Relaxed point defects in TiNiAl2 (Cmcm)

Each is one defect in a periodic cell, named by the atoms that it adds and removes. Nearby atoms may have rearranged, and its site needn't be the most stable one. Unless it was free, the lattice is the bulk crystal's, which may come from another functional.

One Ti vacancy (Al32Ni16Ti15, net moment 0.2 μB), relaxed in r2SCAN+rVV10:
63
Lattice="-7.9238 0.0021 -6.2287 7.9238 -0.0021 -6.2287 -11.8832 -9.2414 0" pbc="T T T"
Ni -9.849 -7.472 -10.9
Ti -7.905 -5.29 -10.9
Ni -3.961 -2.812 -10.9
Ti -1.974 -0.633 -10.9
Al -7.897 -7.965 -9.61
Al -11.879 -7.913 -9.637
Al -5.944 -3.319 -9.616
Al -1.977 -3.319 -9.616
Al -10.009 -5.894 -9.162
Al -3.966 -1.307 -9.083
Al 0.013 -1.299 -9.068
Al -5.942 -5.919 -9.018
Ti -13.847 -8.589 -7.813
Ti -9.919 -8.59 -7.8
Ti -5.924 -8.591 -7.759
Ni -7.924 -6.474 -7.791
Ni -3.96 -6.506 -7.827
Ti -7.923 -4.026 -7.785
Ti -3.961 -4.003 -7.826
Ti 0.001 -4.028 -7.787
Ni -5.949 -1.809 -7.809
Ni -1.974 -1.808 -7.814
Ni 1.975 -1.811 -7.763
Ni -11.884 -6.504 -7.744
Al -13.866 -5.917 -6.553
Al -9.902 -5.916 -6.55
Al -7.911 -1.297 -6.504
Al -3.957 -1.334 -6.508
Al -0.011 -1.324 -6.497
Al 3.957 -1.309 -6.488
Al -5.835 -5.895 -6.407
Al -2.086 -5.896 -6.409
Al -15.821 -7.963 -5.962
Al -7.945 -7.94 -5.958
Al -9.901 -3.317 -5.956
Al -5.927 -3.286 -5.967
Al -1.995 -3.286 -5.969
Al 1.98 -3.321 -5.956
Al -11.888 -7.974 -5.937
Al -3.955 -7.915 -5.935
Ni -5.985 -7.476 -4.672
Ni -13.865 -7.356 -4.672
Ni -9.91 -7.359 -4.672
Ti -11.889 -5.278 -4.672
Ti -7.937 -5.273 -4.672
Ni -7.919 -2.797 -4.672
Ni -3.959 -2.797 -4.672
Ni -0.003 -2.823 -4.672
Ti -5.928 -0.636 -4.672
Ti -1.983 -0.624 -4.672
Ti 1.966 -0.616 -4.672
Al -11.888 -7.974 -3.406
Al -7.945 -7.94 -3.385
Al -5.927 -3.286 -3.376
Al -1.995 -3.286 -3.374
Al -5.835 -5.895 -2.936
Al -9.902 -5.916 -2.793
Al -3.957 -1.334 -2.835
Al -0.011 -1.324 -2.846
Ni -7.924 -6.474 -1.552
Ti -9.919 -8.59 -1.543
Ti -3.961 -4.003 -1.518
Ni -1.974 -1.808 -1.529

One Ni vacancy (Al32Ni15Ti16), relaxed in r2SCAN+rVV10:
63
Lattice="-7.9238 0.0021 -6.2287 7.9238 -0.0021 -6.2287 -11.8832 -9.2414 0" pbc="T T T"
Ni -9.908 -7.397 -10.9
Ti -7.948 -5.247 -10.9
Ni -3.959 -2.732 -10.9
Ti -2.008 -0.61 -10.9
Al -7.927 -7.971 -9.618
Al -11.895 -7.919 -9.618
Al -5.943 -3.294 -9.616
Al -1.976 -3.292 -9.614
Al -9.926 -5.927 -9.07
Al -5.947 -5.914 -9.081
Al -0.031 -1.303 -9.056
Al -3.961 -1.287 -9
Ti -13.861 -8.614 -7.765
Ti -9.908 -8.615 -7.797
Ti -5.937 -8.616 -7.807
Ni -11.886 -6.469 -7.765
Ni -7.925 -6.46 -7.8
Ni -3.963 -6.472 -7.806
Ti -7.924 -4.004 -7.791
Ti -3.963 -4.021 -7.825
Ti 0 -4.006 -7.78
Ni 1.999 -1.846 -7.84
Ni -5.925 -1.843 -7.732
Ni -2.001 -1.844 -7.726
Al 3.963 -1.289 -6.572
Al -13.871 -5.912 -6.491
Al -9.894 -5.91 -6.501
Al -5.929 -5.926 -6.512
Al -2.002 -5.929 -6.502
Al -7.955 -1.301 -6.516
Al 0.029 -1.313 -6.508
Al -3.965 -1.435 -6.345
Al -15.851 -7.969 -5.954
Al -7.918 -7.929 -5.96
Al -3.972 -7.921 -5.954
Al -9.9 -3.29 -5.958
Al 1.981 -3.297 -5.956
Al -11.872 -7.942 -5.947
Al -5.92 -3.345 -5.944
Al -2.008 -3.349 -5.942
Ni -13.869 -7.401 -4.672
Ni -9.891 -7.388 -4.672
Ni -5.943 -7.385 -4.672
Ti -11.88 -5.22 -4.672
Ti -7.898 -5.231 -4.672
Ti -3.967 -5.135 -4.672
Ni -7.913 -2.764 -4.672
Ni -0.01 -2.785 -4.672
Ti -6.011 -0.594 -4.672
Ti -1.917 -0.598 -4.672
Ti 2.012 -0.617 -4.672
Al -11.872 -7.942 -3.396
Al -7.918 -7.929 -3.383
Al -5.92 -3.345 -3.399
Al -2.008 -3.349 -3.401
Al -3.965 -1.435 -2.998
Al -9.894 -5.91 -2.842
Al -5.929 -5.926 -2.831
Al 0.029 -1.313 -2.836
Ni -2.001 -1.844 -1.617
Ti -9.908 -8.615 -1.546
Ni -7.925 -6.46 -1.543
Ti -3.963 -4.021 -1.518

One Al vacancy (Al31Ni16Ti16), relaxed in r2SCAN+rVV10:
63
Lattice="-7.9238 0.0021 -6.2287 7.9238 -0.0021 -6.2287 -11.8832 -9.2414 0" pbc="T T T"
Ti -7.854 -5.243 -10.908
Ni -3.951 -2.774 -10.881
Ti -1.953 -0.565 -10.884
Al -11.837 -7.968 -9.797
Al -7.904 -7.974 -9.595
Al -5.943 -3.32 -9.611
Al -1.975 -3.313 -9.589
Al -9.894 -6.057 -9.228
Al 0.012 -1.3 -9.051
Al -5.927 -5.93 -9.048
Al -3.954 -1.297 -9.05
Ni -11.868 -6.525 -7.884
Ti -13.813 -8.638 -7.82
Ti -9.941 -8.634 -7.779
Ni -7.943 -6.469 -7.814
Ti -7.931 -3.981 -7.781
Ti -3.993 -4.016 -7.755
Ni -5.948 -1.843 -7.791
Ni -3.97 -6.457 -7.744
Ti 0.021 -4.008 -7.744
Ni -1.985 -1.866 -7.734
Ni 1.985 -1.845 -7.749
Ti -5.833 -8.572 -7.647
Al -9.927 -5.902 -6.574
Al -13.813 -5.94 -6.504
Al -5.965 -5.929 -6.495
Al -3.991 -1.334 -6.47
Al -0.003 -1.302 -6.478
Al 3.974 -1.291 -6.482
Al -7.902 -1.2 -6.463
Al -2.061 -6.287 -6.199
Ni -3.867 -8.055 -5.943
Al -15.805 -8.006 -5.927
Al -11.878 -7.924 -5.945
Al -7.95 -7.918 -5.937
Al -1.997 -3.44 -5.936
Al -9.902 -3.284 -5.948
Al -5.969 -3.286 -5.934
Al 2.001 -3.33 -5.936
Ni -13.853 -7.393 -4.658
Ni -5.979 -7.358 -4.658
Ti -4.056 -5.271 -4.671
Ti -7.974 -5.245 -4.654
Ni -7.931 -2.762 -4.66
Ni -3.968 -2.821 -4.654
Ni -0.013 -2.806 -4.669
Ti -1.994 -0.641 -4.661
Ti 1.973 -0.602 -4.658
Ti -5.948 -0.444 -4.65
Ni -9.913 -7.324 -4.646
Ti -11.848 -5.242 -4.628
Al -11.886 -7.929 -3.372
Al -5.961 -3.299 -3.371
Al -1.986 -3.342 -3.363
Al -7.938 -7.912 -3.349
Al -5.999 -5.923 -2.81
Al -3.977 -1.324 -2.833
Al -0.004 -1.308 -2.833
Al -9.908 -5.908 -2.703
Ti -3.967 -4.019 -1.565
Ti -9.977 -8.62 -1.516
Ni -1.974 -1.802 -1.548
Ni -7.966 -6.477 -1.438
